Relaxed structures from a DFT study of these cases:
- MoOF4 adsorbed on a full inhibitor layer of butanethiol (bound by BuSH → C4H9S* + ½ H2; 5.6 per nm²) on bare TiN(100)
- the reaction [C4H9S]* + MoOF4 → F* + [C4H9S]MoOF3* at a full inhibitor layer of butanethiol (bound by BuSH → C4H9S* + ½ H2; 5.6 per nm²) on bare TiN(100)
- the reaction MoOF4 → MoOF3* + F* at a full inhibitor layer of butanethiol (bound by BuSH → C4H9S* + ½ H2; 5.6 per nm²) on bare TiN(100)
- MoOF4 adsorbed on a full inhibitor layer of butanethiol (bound by BuSH → C4H9S* + ½ H2; 5.6 per nm²), less one molecule per cell, on bare TiN(100)
- the reaction MoOF4 → MoOF3* + F* at a full inhibitor layer of butanethiol (bound by BuSH → C4H9S* + ½ H2; 5.6 per nm²), less one molecule per cell, on bare TiN(100)
- the reaction [C4H9S]* + MoOF4 → F* + [C4H9S]MoOF3* at a full inhibitor layer of butanethiol (bound by BuSH → C4H9S* + ½ H2; 5.6 per nm²), less one molecule per cell, on bare TiN(100)
- the reaction MoOF4 → MoOF4* (between the inhibitors) at a full inhibitor layer of butanethiol (bound by BuSH → C4H9S* + ½ H2; 5.6 per nm²), less one molecule per cell, on bare TiN(100)

They can include metastable forms and reference structures, such as a clean host or a free molecule. Learned potentials proposed many of the starting structures, and made any amorphous part.

A slab (C36FH81N80S9Ti80), relaxed in r2SCAN+rVV10 with the first 80 atoms held:
287
Lattice="13.3585 0 0 0 13.3585 0 0 0 30" pbc="T T F"
N 0 0 6
N 6.679 0 6
Ti 4.676 0.668 6
Ti 11.355 0.668 6
N 2.672 1.336 6
N 9.351 1.336 6
Ti 0.668 2.004 6
Ti 7.347 2.004 6
N 5.343 2.672 6
N 12.023 2.672 6
Ti 3.34 3.34 6
Ti 10.019 3.34 6
N 1.336 4.008 6
N 8.015 4.008 6
Ti 6.011 4.676 6
Ti 12.691 4.676 6
N 4.008 5.343 6
N 10.687 5.343 6
Ti 2.004 6.011 6
Ti 8.683 6.011 6
N 0 6.679 6
N 6.679 6.679 6
Ti 4.676 7.347 6
Ti 11.355 7.347 6
N 2.672 8.015 6
N 9.351 8.015 6
Ti 0.668 8.683 6
Ti 7.347 8.683 6
N 5.343 9.351 6
N 12.023 9.351 6
Ti 3.34 10.019 6
Ti 10.019 10.019 6
N 1.336 10.687 6
N 8.015 10.687 6
Ti 6.011 11.355 6
Ti 12.691 11.355 6
N 4.008 12.023 6
N 10.687 12.023 6
Ti 2.004 12.691 6
Ti 8.683 12.691 6
Ti 0 0 8.112
Ti 6.679 0 8.112
N 4.676 0.668 8.112
N 11.355 0.668 8.112
Ti 2.672 1.336 8.112
Ti 9.351 1.336 8.112
N 0.668 2.004 8.112
N 7.347 2.004 8.112
Ti 5.343 2.672 8.112
Ti 12.023 2.672 8.112
N 3.34 3.34 8.112
N 10.019 3.34 8.112
Ti 1.336 4.008 8.112
Ti 8.015 4.008 8.112
N 6.011 4.676 8.112
N 12.691 4.676 8.112
Ti 4.008 5.343 8.112
Ti 10.687 5.343 8.112
N 2.004 6.011 8.112
N 8.683 6.011 8.112
Ti 0 6.679 8.112
Ti 6.679 6.679 8.112
N 4.676 7.347 8.112
N 11.355 7.347 8.112
Ti 2.672 8.015 8.112
Ti 9.351 8.015 8.112
N 0.668 8.683 8.112
N 7.347 8.683 8.112
Ti 5.343 9.351 8.112
Ti 12.023 9.351 8.112
N 3.34 10.019 8.112
N 10.019 10.019 8.112
Ti 1.336 10.687 8.112
Ti 8.015 10.687 8.112
N 6.011 11.355 8.112
N 12.691 11.355 8.112
Ti 4.008 12.023 8.112
Ti 10.687 12.023 8.112
N 2.004 12.691 8.112
N 8.683 12.691 8.112
Ti 4.646 0.667 10.249
Ti 11.361 0.658 10.208
Ti 0.7 1.969 10.229
Ti 7.361 2.006 10.228
N 12.029 2.673 10.239
Ti 3.354 3.33 10.227
Ti 10.002 3.351 10.231
N 1.328 4.003 10.241
Ti 6.001 4.668 10.244
Ti 12.664 4.702 10.212
Ti 1.995 6.017 10.22
Ti 8.705 6.016 10.226
Ti 4.687 7.349 10.225
Ti 11.329 7.336 10.229
Ti 0.671 8.684 10.226
Ti 7.328 8.675 10.237
Ti 3.326 10.006 10.239
Ti 10.033 10.031 10.224
Ti 6.027 11.366 10.227
Ti 12.687 11.351 10.235
Ti 2.025 12.693 10.226
Ti 8.673 12.689 10.233
N 6.673 0.011 10.268
N 2.674 1.339 10.254
N 9.36 1.334 10.275
N 5.35 2.659 10.278
N 8.008 4.018 10.272
N 4 5.344 10.263
N 10.684 5.338 10.257
N 6.683 6.667 10.275
N 13.345 6.688 10.261
N 2.674 8.005 10.267
N 9.339 8.031 10.266
N 12.025 9.341 10.267
N 5.336 9.359 10.266
N 1.332 10.691 10.268
N 8.019 10.68 10.267
N 4.016 12.009 10.274
N 10.684 12.029 10.264
N 0.012 13.344 10.265
N 11.429 0.692 12.224
Ti 12.035 2.675 12.219
Ti 1.33 4.009 12.223
N 8.738 6.051 12.242
N 10.081 10.055 12.248
N 4.619 0.633 12.31
N 0.655 1.999 12.344
N 7.416 2.045 12.252
N 3.348 3.371 12.316
N 5.934 4.635 12.3
N 12.699 4.671 12.344
N 1.918 5.98 12.266
N 11.281 7.328 12.264
N 4.728 7.374 12.27
N 7.275 8.65 12.295
N 0.729 8.702 12.261
N 3.267 9.979 12.285
N 12.623 11.319 12.287
N 6.074 11.39 12.266
N 2.059 12.706 12.255
N 8.63 12.67 12.305
Ti 6.693 0.022 12.393
Ti 9.374 1.319 12.386
Ti 5.349 2.64 12.365
N 10.02 3.326 12.352
Ti 8.016 4.032 12.382
Ti 4 5.34 12.372
Ti 6.68 6.656 12.388
Ti 13.324 6.69 12.356
Ti 2.673 7.97 12.357
Ti 9.337 8.054 12.364
Ti 12.052 9.338 12.375
Ti 5.334 9.366 12.376
Ti 1.333 10.695 12.393
Ti 8.023 10.682 12.374
Ti 4.027 12.005 12.371
Ti 10.682 12.056 12.372
Ti 0.024 13.314 12.359
Ti 2.644 1.359 12.507
Ti 10.692 5.336 12.532
F 10.765 5.228 14.327
S 10.368 0.168 14.506
S 6.441 1.336 14.532
S 7.596 5.441 14.502
S 3.58 6.608 14.511
S 12.906 8.098 14.513
S 8.912 9.536 14.494
S 4.91 10.707 14.506
S 0.871 12.011 14.528
S 2.553 1.739 14.849
H 10.669 7.379 14.981
H 12.034 11.129 15.048
H 0.173 1.374 15.055
H 0.56 3.106 15.059
H 1.428 5.654 15.083
H 2.729 9.834 15.084
H 5.446 4.559 15.189
H 6.774 8.669 15.209
H 8.241 12.738 15.324
H 4.506 0.191 15.419
C 0.871 2.123 15.44
C 2.39 5.759 15.602
C 11.495 7.739 15.596
C 3.669 9.99 15.626
C 12.977 11.241 15.598
C 6.407 4.738 15.684
C 7.733 8.857 15.701
C 5.458 0.529 15.833
H 2.785 4.754 15.789
H 13.339 10.235 15.82
C 9.22 12.916 15.778
H 4.038 9.003 15.92
H 6.809 3.767 15.981
H 8.137 7.891 16.016
H 11.19 8.708 16.004
H 9.608 11.949 16.107
H 6.01 12.992 16.134
H 12.131 5.814 16.303
H 3.004 11.823 16.52
H 8.648 1.46 16.599
H 5.792 6.595 16.574
H 7.152 10.744 16.553
H 4.709 2.356 16.659
C 11.758 6.756 16.718
H 1.621 7.436 16.696
H 12.269 12.971 16.664
H 9.731 6.077 16.801
C 3.455 10.878 16.841
C 9.126 0.535 16.942
C 6.241 5.648 16.892
C 2.216 6.539 16.901
C 7.562 9.787 16.894
C 12.763 12.02 16.885
C 5.232 1.461 17.011
C 0.845 2.127 16.957
H 12.088 1.793 17.102
H 12.542 3.479 17.142
H 3.199 6.89 17.237
H 10.137 0.81 17.263
H 1.141 1.136 17.317
H 1.597 2.829 17.335
H 7.23 5.887 17.302
H 8.547 10.002 17.328
H 4.427 11.127 17.282
H 0.378 12.263 17.325
H 6.199 1.792 17.409
H 12.529 7.151 17.389
C 12.832 2.487 17.509
C 10.468 6.5 17.494
H 5.673 8.982 17.533
H 1.599 9.981 17.465
H 10.976 10.956 17.455
H 4.407 4.749 17.561
H 3.467 0.458 17.683
H 0.628 5.301 17.678
H 10.061 7.462 17.835
H 7.35 13.057 17.833
C 2.579 10.214 17.898
C 11.944 11.223 17.897
C 5.387 5.005 17.979
C 1.577 5.726 18.021
C 6.659 9.189 17.966
C 4.413 0.801 18.113
H 12.454 10.273 18.102
C 8.368 13.319 18.134
H 3.02 9.251 18.18
H 5.842 4.056 18.278
H 2.225 4.876 18.262
H 7.062 8.22 18.277
H 11.005 4.589 18.353
H 8.841 12.38 18.443
H 4.933 13.261 18.468
C 10.659 5.57 18.682
H 4.765 6.854 18.934
H 6.097 11.068 18.898
H 1.977 12.05 18.892
H 7.866 1.874 19.026
C 12.804 2.458 19.03
H 3.593 2.622 18.956
H 11.233 12.941 19.015
H 0.695 7.413 19.065
C 2.412 11.079 19.141
H 9.726 5.425 19.232
C 5.216 5.895 19.202
C 6.51 10.096 19.18
C 11.731 11.985 19.198
C 8.327 0.925 19.312
C 4.138 1.732 19.285
C 1.349 6.562 19.274
H 13.12 1.48 19.403
H 11.806 2.658 19.425
H 0.125 3.207 19.447
H 11.401 5.966 19.381
H 3.378 11.268 19.615
H 9.336 1.147 19.67
H 6.182 6.108 19.667
H 2.293 6.96 19.653
H 7.478 10.278 19.654
H 12.687 12.2 19.682
H 5.068 2.069 19.751
H 5.847 9.656 19.929
H 1.764 10.601 19.879
H 11.119 11.419 19.904
H 4.58 5.423 19.954
H 7.758 0.514 20.148
H 3.539 1.24 20.054
H 0.888 5.975 20.071

A slab (C36F4H81MoN80OS9Ti80), relaxed in r2SCAN+rVV10 with the first 80 atoms held:
292
Lattice="13.3585 0 0 0 13.3585 0 0 0 30" pbc="T T F"
N 0 0 6
N 6.679 0 6
Ti 4.676 0.668 6
Ti 11.355 0.668 6
N 2.672 1.336 6
N 9.351 1.336 6
Ti 0.668 2.004 6
Ti 7.347 2.004 6
N 5.343 2.672 6
N 12.023 2.672 6
Ti 3.34 3.34 6
Ti 10.019 3.34 6
N 1.336 4.008 6
N 8.015 4.008 6
Ti 6.011 4.676 6
Ti 12.691 4.676 6
N 4.008 5.343 6
N 10.687 5.343 6
Ti 2.004 6.011 6
Ti 8.683 6.011 6
N 0 6.679 6
N 6.679 6.679 6
Ti 4.676 7.347 6
Ti 11.355 7.347 6
N 2.672 8.015 6
N 9.351 8.015 6
Ti 0.668 8.683 6
Ti 7.347 8.683 6
N 5.343 9.351 6
N 12.023 9.351 6
Ti 3.34 10.019 6
Ti 10.019 10.019 6
N 1.336 10.687 6
N 8.015 10.687 6
Ti 6.011 11.355 6
Ti 12.691 11.355 6
N 4.008 12.023 6
N 10.687 12.023 6
Ti 2.004 12.691 6
Ti 8.683 12.691 6
Ti 0 0 8.112
Ti 6.679 0 8.112
N 4.676 0.668 8.112
N 11.355 0.668 8.112
Ti 2.672 1.336 8.112
Ti 9.351 1.336 8.112
N 0.668 2.004 8.112
N 7.347 2.004 8.112
Ti 5.343 2.672 8.112
Ti 12.023 2.672 8.112
N 3.34 3.34 8.112
N 10.019 3.34 8.112
Ti 1.336 4.008 8.112
Ti 8.015 4.008 8.112
N 6.011 4.676 8.112
N 12.691 4.676 8.112
Ti 4.008 5.343 8.112
Ti 10.687 5.343 8.112
N 2.004 6.011 8.112
N 8.683 6.011 8.112
Ti 0 6.679 8.112
Ti 6.679 6.679 8.112
N 4.676 7.347 8.112
N 11.355 7.347 8.112
Ti 2.672 8.015 8.112
Ti 9.351 8.015 8.112
N 0.668 8.683 8.112
N 7.347 8.683 8.112
Ti 5.343 9.351 8.112
Ti 12.023 9.351 8.112
N 3.34 10.019 8.112
N 10.019 10.019 8.112
Ti 1.336 10.687 8.112
Ti 8.015 10.687 8.112
N 6.011 11.355 8.112
N 12.691 11.355 8.112
Ti 4.008 12.023 8.112
Ti 10.687 12.023 8.112
N 2.004 12.691 8.112
N 8.683 12.691 8.112
Ti 4.695 0.655 10.217
Ti 11.373 0.671 10.216
N 2.678 1.336 10.236
Ti 0.652 1.996 10.21
Ti 7.363 2.022 10.24
Ti 10.021 3.32 10.246
Ti 5.996 4.66 10.246
Ti 12.7 4.685 10.221
N 10.681 5.346 10.239
Ti 1.98 6.004 10.241
Ti 8.663 6.025 10.209
Ti 4.682 7.335 10.241
Ti 11.337 7.373 10.221
Ti 0.678 8.689 10.222
Ti 7.329 8.678 10.237
Ti 3.333 10.001 10.233
Ti 10.024 10.034 10.22
Ti 12.676 11.345 10.232
Ti 6.027 11.357 10.223
Ti 2.019 12.666 10.203
Ti 8.674 12.7 10.247
N 6.686 0.013 10.27
N 9.361 1.33 10.279
N 5.342 2.665 10.276
N 12.025 2.681 10.259
Ti 3.339 3.36 10.253
N 1.328 4 10.275
N 8.015 4.016 10.277
N 3.993 5.346 10.281
N 6.671 6.668 10.274
N 13.343 6.693 10.265
N 2.674 7.998 10.274
N 9.337 8.033 10.261
N 5.335 9.353 10.27
N 12.025 9.351 10.264
N 1.331 10.686 10.263
N 8.02 10.683 10.269
N 4.02 12.004 10.26
N 10.683 12.037 10.268
N 0.013 13.341 10.262
N 11.445 0.695 12.242
Ti 2.692 1.334 12.216
N 0.713 1.934 12.241
Ti 10.678 5.348 12.221
N 8.727 6.057 12.235
N 10.08 10.061 12.248
N 2.081 12.698 12.219
N 4.623 0.618 12.258
N 7.424 2.041 12.289
N 5.935 4.637 12.309
N 12.649 4.746 12.283
N 1.9 5.978 12.291
N 11.274 7.341 12.278
N 4.727 7.373 12.275
N 0.72 8.711 12.258
N 7.274 8.65 12.296
N 3.271 9.978 12.293
N 12.628 11.329 12.298
N 6.075 11.388 12.254
N 8.619 12.666 12.303
Ti 6.67 0.038 12.38
Ti 9.388 1.334 12.393
Ti 5.348 2.661 12.395
Ti 12.058 2.664 12.375
N 3.325 3.328 12.438
N 10.035 3.346 12.419
Ti 1.269 4 12.37
Ti 8.024 4.024 12.394
Ti 3.973 5.33 12.401
Ti 6.693 6.648 12.386
Ti 13.324 6.723 12.37
Ti 2.683 7.982 12.376
Ti 9.33 8.058 12.369
Ti 12.031 9.34 12.378
Ti 5.338 9.365 12.385
Ti 1.334 10.706 12.375
Ti 8.027 10.685 12.377
Ti 4.033 11.981 12.366
Ti 10.685 12.056 12.386
Ti 0.035 13.318 12.372
S 10.309 0.122 14.496
S 6.109 1.473 14.525
S 13.291 2.998 14.518
S 7.662 5.424 14.525
S 3.563 6.686 14.516
S 12.921 8.169 14.531
S 8.934 9.489 14.492
S 4.93 10.776 14.506
S 0.986 12.162 14.477
H 4.05 0.264 14.828
H 12.022 4.995 14.906
H 1.362 5.872 15.093
H 2.754 9.938 15.139
H 3.469 2.694 15.222
H 10.356 3.227 15.179
H 5.51 4.593 15.217
H 10.73 7.408 15.242
H 6.756 8.696 15.171
H 12.162 11.477 15.256
H 8.121 12.77 15.269
C 4.663 0.909 15.472
C 12.274 4.122 15.521
C 2.306 5.988 15.638
C 6.456 4.783 15.733
C 11.687 7.594 15.744
C 7.715 8.844 15.678
C 3.708 10.079 15.662
C 13.146 11.6 15.723
C 9.112 12.874 15.724
H 2.649 4.992 15.93
H 4.073 9.085 15.936
C 3.825 2.047 16.038
C 11.015 3.426 16.03
H 8.074 7.86 15.988
H 9.446 11.875 16.015
H 1.981 0.957 16.113
H 6.832 3.821 16.092
H 12.05 6.643 16.135
H 0.12 10.614 16.054
H 5.04 0.275 16.279
H 12.898 4.47 16.348
H 11.293 2.446 16.431
H 12.718 0.192 16.518
H 5.901 6.714 16.49
H 1.728 7.851 16.522
H 11.08 9.508 16.527
H 7.153 10.733 16.546
H 8.662 1.415 16.634
H 3.092 11.91 16.609
H 4.448 2.672 16.684
C 2.629 1.498 16.811
H 1.44 3.297 16.813
H 10.099 5.244 16.758
C 9.085 0.447 16.928
C 6.261 5.758 16.884
C 2.135 6.89 16.853
C 11.521 8.576 16.895
C 7.569 9.774 16.873
C 3.532 10.95 16.898
C 13.098 12.586 16.88
C 10.262 4.216 17.1
H 10.116 0.639 17.247
H 9.263 3.779 17.208
H 0.759 12.767 17.235
H 3.122 7.096 17.279
H 12.511 8.828 17.291
H 8.563 9.986 17.283
H 4.51 11.174 17.335
H 7.232 5.953 17.357
H 2.977 0.745 17.531
C 1.822 2.567 17.529
H 4.313 5.05 17.456
H 0.251 6.093 17.518
H 1.677 10.038 17.487
H 9.67 7.757 17.634
H 5.69 8.993 17.566
H 11.226 11.916 17.716
H 7.24 13.17 17.849
C 5.287 5.225 17.928
C 1.244 6.292 17.936
C 2.653 10.261 17.937
C 10.669 7.994 18.019
C 6.696 9.169 17.965
C 12.257 12.09 18.048
H 0.966 2.133 18.051
C 8.304 13.231 18.103
H 1.648 5.324 18.247
H 7.09 8.182 18.23
H 3.094 9.29 18.187
H 2.425 3.1 18.267
H 5.629 4.248 18.275
H 11.104 7.041 18.339
H 8.636 12.202 18.286
H 11.961 4.632 18.412
H 12.639 11.118 18.379
C 10.956 4.202 18.457
F 5.843 2.04 18.564
H 11.056 3.177 18.824
H 4.761 7.14 18.822
H 11.896 0.689 18.908
H 0.682 8.169 18.877
H 10.145 9.898 18.929
H 6.217 11.026 18.995
H 2.058 12.063 19.001
F 4.862 13.125 18.962
C 5.117 6.152 19.124
H 8.201 1.734 19.209
H 10.39 4.766 19.201
C 1.105 7.2 19.152
C 10.56 8.928 19.216
C 6.616 10.034 19.214
C 2.462 11.071 19.211
C 12.278 13.069 19.213
C 8.495 0.695 19.369
H 6.067 6.295 19.646
H 2.077 7.386 19.614
H 13.297 13.216 19.581
H 9.542 0.687 19.681
H 11.542 9.112 19.658
H 7.609 10.163 19.653
H 3.412 11.22 19.726
H 4.405 5.735 19.837
Mo 4.681 1.393 19.895
H 0.457 6.752 19.907
H 1.777 10.567 19.898
F 4.027 3.151 19.962
H 9.918 8.507 19.993
H 5.976 9.573 19.969
H 11.668 12.718 20.047
H 7.899 0.305 20.196
F 2.92 0.858 20.217
O 5.543 1.207 21.297

A slab (C36F4H81MoN80OS9Ti80), relaxed in r2SCAN+rVV10 with the first 80 atoms held:
292
Lattice="13.3585 0 0 0 13.3585 0 0 0 30" pbc="T T F"
N 0 0 6
N 6.679 0 6
Ti 4.676 0.668 6
Ti 11.355 0.668 6
N 2.672 1.336 6
N 9.351 1.336 6
Ti 0.668 2.004 6
Ti 7.347 2.004 6
N 5.343 2.672 6
N 12.023 2.672 6
Ti 3.34 3.34 6
Ti 10.019 3.34 6
N 1.336 4.008 6
N 8.015 4.008 6
Ti 6.011 4.676 6
Ti 12.691 4.676 6
N 4.008 5.343 6
N 10.687 5.343 6
Ti 2.004 6.011 6
Ti 8.683 6.011 6
N 0 6.679 6
N 6.679 6.679 6
Ti 4.676 7.347 6
Ti 11.355 7.347 6
N 2.672 8.015 6
N 9.351 8.015 6
Ti 0.668 8.683 6
Ti 7.347 8.683 6
N 5.343 9.351 6
N 12.023 9.351 6
Ti 3.34 10.019 6
Ti 10.019 10.019 6
N 1.336 10.687 6
N 8.015 10.687 6
Ti 6.011 11.355 6
Ti 12.691 11.355 6
N 4.008 12.023 6
N 10.687 12.023 6
Ti 2.004 12.691 6
Ti 8.683 12.691 6
Ti 0 0 8.112
Ti 6.679 0 8.112
N 4.676 0.668 8.112
N 11.355 0.668 8.112
Ti 2.672 1.336 8.112
Ti 9.351 1.336 8.112
N 0.668 2.004 8.112
N 7.347 2.004 8.112
Ti 5.343 2.672 8.112
Ti 12.023 2.672 8.112
N 3.34 3.34 8.112
N 10.019 3.34 8.112
Ti 1.336 4.008 8.112
Ti 8.015 4.008 8.112
N 6.011 4.676 8.112
N 12.691 4.676 8.112
Ti 4.008 5.343 8.112
Ti 10.687 5.343 8.112
N 2.004 6.011 8.112
N 8.683 6.011 8.112
Ti 0 6.679 8.112
Ti 6.679 6.679 8.112
N 4.676 7.347 8.112
N 11.355 7.347 8.112
Ti 2.672 8.015 8.112
Ti 9.351 8.015 8.112
N 0.668 8.683 8.112
N 7.347 8.683 8.112
Ti 5.343 9.351 8.112
Ti 12.023 9.351 8.112
N 3.34 10.019 8.112
N 10.019 10.019 8.112
Ti 1.336 10.687 8.112
Ti 8.015 10.687 8.112
N 6.011 11.355 8.112
N 12.691 11.355 8.112
Ti 4.008 12.023 8.112
Ti 10.687 12.023 8.112
N 2.004 12.691 8.112
N 8.683 12.691 8.112
Ti 4.696 0.655 10.216
Ti 11.373 0.67 10.216
N 2.678 1.336 10.235
Ti 0.652 1.996 10.208
Ti 7.362 2.022 10.238
Ti 10.022 3.321 10.244
Ti 5.996 4.661 10.245
Ti 12.7 4.686 10.22
N 10.68 5.347 10.239
Ti 1.981 6.004 10.239
Ti 8.663 6.026 10.209
Ti 4.682 7.335 10.24
Ti 11.337 7.373 10.219
Ti 0.678 8.689 10.222
Ti 7.328 8.679 10.236
Ti 3.333 10.001 10.232
Ti 10.024 10.034 10.22
Ti 12.677 11.345 10.231
Ti 6.027 11.357 10.222
Ti 2.019 12.666 10.203
Ti 8.674 12.7 10.246
N 6.686 0.012 10.27
N 9.361 1.331 10.279
N 5.342 2.665 10.275
N 12.025 2.68 10.259
Ti 3.339 3.36 10.252
N 1.328 4 10.275
N 8.015 4.015 10.277
N 3.993 5.345 10.281
N 6.671 6.668 10.274
N 13.343 6.692 10.265
N 2.673 7.998 10.274
N 9.337 8.033 10.262
N 5.336 9.353 10.27
N 12.025 9.351 10.264
N 1.331 10.685 10.264
N 8.02 10.684 10.27
N 4.02 12.005 10.259
N 10.683 12.037 10.268
N 0.012 13.341 10.262
N 11.445 0.695 12.241
Ti 2.692 1.334 12.216
N 0.713 1.933 12.238
Ti 10.678 5.349 12.221
N 8.727 6.057 12.233
N 10.078 10.06 12.248
N 2.08 12.698 12.218
N 4.622 0.618 12.257
N 7.425 2.041 12.286
N 5.936 4.638 12.308
N 12.649 4.746 12.283
N 1.902 5.978 12.29
N 11.274 7.341 12.276
N 4.726 7.373 12.275
N 0.72 8.71 12.259
N 7.275 8.651 12.295
N 3.272 9.978 12.292
N 12.628 11.329 12.296
N 6.075 11.387 12.253
N 8.619 12.667 12.301
Ti 6.671 0.039 12.378
Ti 9.388 1.334 12.393
Ti 5.348 2.661 12.395
Ti 12.058 2.664 12.375
N 3.325 3.328 12.437
N 10.036 3.346 12.419
Ti 1.27 3.999 12.368
Ti 8.024 4.025 12.395
Ti 3.973 5.33 12.402
Ti 6.692 6.647 12.386
Ti 13.323 6.723 12.37
Ti 2.683 7.981 12.376
Ti 9.328 8.059 12.371
Ti 12.031 9.34 12.377
Ti 5.337 9.366 12.385
Ti 1.333 10.706 12.375
Ti 8.026 10.683 12.378
Ti 4.033 11.98 12.365
Ti 10.684 12.056 12.385
Ti 0.035 13.318 12.371
S 10.304 0.124 14.493
S 6.115 1.475 14.522
S 13.303 2.996 14.515
S 7.666 5.425 14.524
S 3.567 6.677 14.519
S 12.916 8.165 14.532
S 8.931 9.491 14.496
S 4.928 10.774 14.508
S 0.981 12.166 14.478
H 4.075 0.237 14.85
H 12.035 4.99 14.912
H 1.365 5.867 15.093
H 2.755 9.925 15.132
H 3.414 2.635 15.203
H 10.375 3.215 15.188
H 5.52 4.59 15.224
H 10.714 7.431 15.231
H 6.756 8.697 15.179
H 12.152 11.484 15.24
H 8.115 12.773 15.26
C 4.678 0.905 15.479
C 12.29 4.117 15.525
C 2.31 5.977 15.639
C 6.469 4.778 15.737
C 11.673 7.595 15.737
C 7.717 8.846 15.684
C 3.705 10.074 15.66
C 13.132 11.602 15.714
C 9.103 12.881 15.719
H 2.649 4.978 15.928
H 4.074 9.084 15.94
C 3.822 2.036 16.03
C 11.035 3.419 16.038
H 8.077 7.862 15.994
H 0.101 10.613 16.043
H 9.438 11.884 16.017
H 6.848 3.815 16.087
H 12.019 6.634 16.117
H 2.032 0.875 16.22
H 5.071 0.292 16.296
H 12.918 4.465 16.35
H 11.317 2.441 16.44
H 12.709 0.192 16.516
H 5.901 6.699 16.513
H 1.768 7.849 16.524
H 11.094 9.508 16.54
H 8.641 1.426 16.613
H 4.444 2.707 16.63
H 7.151 10.733 16.552
H 3.071 11.905 16.598
H 1.415 3.227 16.812
H 10.11 5.234 16.761
C 9.07 0.464 16.915
C 2.674 1.479 16.868
C 6.278 5.745 16.895
C 2.14 6.875 16.856
C 11.522 8.566 16.898
C 7.57 9.776 16.88
C 3.512 10.947 16.893
C 13.078 12.582 16.875
C 10.279 4.208 17.107
H 10.1 0.665 17.232
H 9.284 3.765 17.219
H 0.736 12.754 17.243
H 3.124 7.05 17.305
H 12.517 8.801 17.295
H 8.564 9.991 17.289
H 4.484 11.176 17.341
H 7.253 5.949 17.356
H 4.345 5.013 17.494
H 0.209 6.166 17.479
H 1.654 10.031 17.46
H 3.076 0.777 17.612
C 1.843 2.551 17.555
H 9.663 7.761 17.632
H 5.699 8.975 17.571
H 11.193 11.918 17.687
H 7.234 13.17 17.842
C 1.205 6.299 17.914
C 2.623 10.256 17.922
C 5.326 5.191 17.95
C 10.664 7.987 18.018
C 6.699 9.171 17.974
C 12.221 12.084 18.032
H 1.018 2.109 18.12
C 8.296 13.251 18.097
H 2.444 3.14 18.25
H 1.551 5.302 18.204
H 3.063 9.285 18.176
H 5.684 4.213 18.279
H 11.091 7.028 18.334
H 7.105 8.194 18.256
H 8.645 12.231 18.295
H 11.978 4.642 18.412
H 12.594 11.107 18.36
F 5.772 1.975 18.545
C 10.978 4.203 18.461
H 11.088 3.18 18.831
H 11.87 0.681 18.898
H 4.787 7.086 18.878
H 0.732 8.179 18.897
H 10.153 9.888 18.94
H 6.19 11.038 18.969
H 2.019 12.058 18.978
F 4.858 13.058 19.072
H 8.147 1.767 19.178
H 10.409 4.764 19.205
C 5.17 6.102 19.16
C 1.1 7.181 19.151
C 10.562 8.915 19.221
C 6.597 10.054 19.209
C 2.415 11.064 19.194
C 12.234 13.055 19.203
C 8.472 0.739 19.35
H 2.075 7.303 19.628
H 13.248 13.187 19.589
H 9.521 0.765 19.654
H 6.131 6.258 19.658
H 11.547 9.09 19.662
H 7.582 10.204 19.66
H 3.356 11.207 19.726
Mo 4.677 1.359 19.943
H 4.487 5.662 19.888
H 0.42 6.75 19.888
H 1.716 10.563 19.868
F 4.013 3.111 19.985
H 9.919 8.494 19.996
H 5.952 9.601 19.965
H 11.606 12.706 20.024
H 7.895 0.342 20.187
F 2.937 0.816 20.342
O 5.593 1.228 21.317
